Relaxed crystal structures

Y6Ga2N (Fm-3m), relaxed in PBEsol:
{"group": "Fm-3m", "cell": {"a": 9.408}, "sites": [["Y", "24e", 0.2458, 0, 0], ["Ga", "8c", 0.25, 0.25, 0.25], ["N", "4a", 0, 0, 0]]}
